Relaxed structures: Fm-3m Ag(100) on P4/nmm LaOBr(001)

10 cells of Ag(100) on 5 of LaOBr(001), with [021] along [120]; the film is strained by +1.5% and +1.5% in the plane and −2.1% along its normal. The learned potential PET-MAD placed the film on the substrate, for up to three pairs of terminations. DFT then relaxed up to 6 Å on each side of the interface, with the rest of the substrate held and the rest of the film rigid, and the same atoms of each slab alone.

The interface (Ag60Br30La30O30), relaxed in r2SCAN+rVV10:
150
Lattice="4.1433 8.2866 0 -8.2866 4.1433 0 0 0 46.08" pbc="T T F"
Br -6.216 4.146 6.562
Br -2.073 4.146 6.562
Br 2.07 4.146 6.562
Br -2.073 8.29 6.562
Br 2.07 8.29 6.562
La -4.14 2.072 8.151
La 0.003 2.072 8.151
La -4.14 6.215 8.151
La 0.003 6.215 8.151
La -4.14 10.358 8.151
O -2.067 2.072 9.345
O -8.28 4.145 9.348
O -4.136 4.145 9.348
O 0.007 4.145 9.348
O -6.21 6.216 9.345
O -2.067 6.216 9.345
O 2.076 6.216 9.345
O -4.136 8.289 9.348
O 0.007 8.289 9.348
O -2.067 10.359 9.345
La -6.214 4.146 10.548
La -2.071 4.146 10.548
La 2.073 4.146 10.548
La -2.07 8.289 10.548
La 2.073 8.289 10.548
Br -4.143 2.072 12.04
Br 0 2.072 12.04
Br -4.143 6.215 12.04
Br 0 6.215 12.04
Br -4.143 10.358 12.04
Br -6.215 4.143 14.065
Br -2.072 4.143 14.065
Br 2.072 4.143 14.065
Br -2.072 8.287 14.065
Br 2.072 8.287 14.065
La -4.143 2.072 15.558
La 0 2.072 15.558
La -4.143 6.215 15.558
La 0 6.215 15.558
La -4.143 10.358 15.558
O 0 0 16.753
O -2.072 2.072 16.753
O -4.143 4.143 16.753
O 0 4.143 16.753
O -6.215 6.215 16.753
O -2.072 6.215 16.753
O 2.072 6.215 16.753
O -4.143 8.287 16.753
O 0 8.287 16.753
O -2.072 10.358 16.753
La -6.215 4.143 17.947
La -2.072 4.143 17.947
La 2.072 4.143 17.947
La -2.072 8.287 17.947
La 2.072 8.287 17.947
Br -4.143 2.072 19.441
Br 0 2.072 19.441
Br -4.143 6.215 19.441
Br 0 6.215 19.441
Br -4.143 10.358 19.441
Br -6.215 4.143 21.466
Br -2.072 4.143 21.466
Br 2.072 4.143 21.466
Br -2.072 8.287 21.466
Br 2.072 8.287 21.466
La -4.143 2.073 22.956
La 0.001 2.07 22.956
La -4.142 6.215 22.955
La 0.001 6.215 22.955
La -4.144 10.358 22.956
O 0 4.142 24.148
O -6.215 6.214 24.146
O -2.069 6.213 24.149
O -4.143 8.286 24.145
O 0.002 8.287 24.148
O -2.071 10.359 24.145
O -0.001 0 24.153
O -2.071 2.072 24.154
O -4.141 4.143 24.153
O 2.071 6.216 24.153
La -6.215 4.143 25.341
La -2.068 4.141 25.341
La 2.071 4.14 25.34
La -2.069 8.288 25.338
La 2.07 8.288 25.344
Br 0.013 2.077 26.893
Br -4.145 6.222 26.865
Br -0.002 6.218 26.885
Br -0.014 10.35 26.887
Br -4.136 10.35 26.864
Ag -3.742 9.801 29.744
Ag 1.211 3.202 29.76
Ag -1.708 3.595 29.777
Ag -4.6 4.001 29.765
Ag -7.472 4.425 29.767
Ag 1.639 6.081 29.756
Ag -1.294 6.49 29.758
Ag -4.189 6.916 29.752
Ag 2.054 8.966 29.777
Ag -0.859 9.367 29.75
Ag -0.441 1.938 31.737
Ag -3.353 2.341 31.735
Ag -0.033 4.84 31.731
Ag -2.942 5.254 31.731
Ag -5.832 5.67 31.731
Ag 3.294 7.313 31.73
Ag 0.381 7.728 31.73
Ag -2.522 8.148 31.717
Ag -5.412 8.568 31.721
Ag -2.101 11.039 31.727
Ag 1.21 3.179 33.765
Ag -1.69 3.59 33.765
Ag -4.59 4.004 33.764
Ag -7.489 4.421 33.764
Ag 1.626 6.077 33.763
Ag -1.275 6.49 33.763
Ag -4.175 6.906 33.763
Ag 2.042 8.976 33.764
Ag -0.859 9.389 33.764
Ag -3.76 9.806 33.763
Ag -0.446 1.933 35.79
Ag -3.346 2.348 35.79
Ag -0.032 4.834 35.79
Ag -2.932 5.248 35.79
Ag -5.832 5.662 35.79
Ag 3.283 7.32 35.79
Ag 0.383 7.734 35.79
Ag -2.518 8.148 35.79
Ag -5.418 8.563 35.79
Ag -2.103 11.049 35.79
Ag 1.209 3.175 37.799
Ag -1.692 3.589 37.799
Ag -4.592 4.003 37.799
Ag -7.492 4.418 37.799
Ag 1.623 6.075 37.799
Ag -1.277 6.489 37.799
Ag -4.178 6.903 37.799
Ag 2.037 8.975 37.799
Ag -0.863 9.389 37.799
Ag -3.763 9.804 37.799
Ag -0.449 1.933 39.76
Ag -3.35 2.348 39.76
Ag -0.035 4.833 39.76
Ag -2.935 5.248 39.76
Ag -5.836 5.662 39.76
Ag 3.28 7.319 39.76
Ag 0.379 7.734 39.76
Ag -2.521 8.148 39.76
Ag -5.421 8.562 39.76
Ag -2.107 11.049 39.76

The strained slab of Fm-3m Ag(100) alone (Ag60), relaxed in r2SCAN+rVV10:
60
Lattice="4.1433 8.2866 0 -8.2866 4.1433 0 0 0 23.04" pbc="T T F"
Ag 1.216 3.176 6.55
Ag -1.684 3.591 6.55
Ag -4.585 4.005 6.55
Ag -7.485 4.419 6.55
Ag 1.63 6.077 6.55
Ag -1.27 6.491 6.55
Ag -4.17 6.905 6.55
Ag 2.045 8.977 6.55
Ag -0.856 9.391 6.55
Ag -3.756 9.805 6.55
Ag -0.441 1.932 8.511
Ag -3.341 2.346 8.511
Ag -0.026 4.832 8.511
Ag -2.926 5.247 8.511
Ag -5.827 5.661 8.511
Ag 3.288 7.318 8.511
Ag 0.388 7.732 8.511
Ag -2.512 8.147 8.511
Ag -5.412 8.561 8.511
Ag -2.098 11.047 8.511
Ag 1.218 3.174 10.52
Ag -1.683 3.589 10.52
Ag -4.583 4.003 10.52
Ag -7.483 4.417 10.52
Ag 1.632 6.075 10.52
Ag -1.268 6.489 10.52
Ag -4.169 6.903 10.52
Ag 2.046 8.975 10.52
Ag -0.854 9.389 10.52
Ag -3.754 9.804 10.52
Ag -0.438 1.932 12.52
Ag -3.338 2.346 12.52
Ag -0.024 4.832 12.52
Ag -2.924 5.246 12.52
Ag -5.824 5.661 12.52
Ag 3.291 7.318 12.52
Ag 0.391 7.732 12.52
Ag -2.51 8.147 12.52
Ag -5.41 8.561 12.52
Ag -2.095 11.047 12.52
Ag 1.216 3.173 14.529
Ag -1.684 3.587 14.529
Ag -4.584 4.001 14.529
Ag -7.485 4.416 14.529
Ag 1.631 6.073 14.529
Ag -1.27 6.487 14.529
Ag -4.17 6.902 14.529
Ag 2.045 8.973 14.529
Ag -0.855 9.388 14.529
Ag -3.756 9.802 14.529
Ag -0.442 1.931 16.49
Ag -3.342 2.346 16.49
Ag -0.027 4.832 16.49
Ag -2.928 5.246 16.49
Ag -5.828 5.66 16.49
Ag 3.287 7.318 16.49
Ag 0.387 7.732 16.49
Ag -2.513 8.146 16.49
Ag -5.414 8.561 16.49
Ag -2.099 11.047 16.49
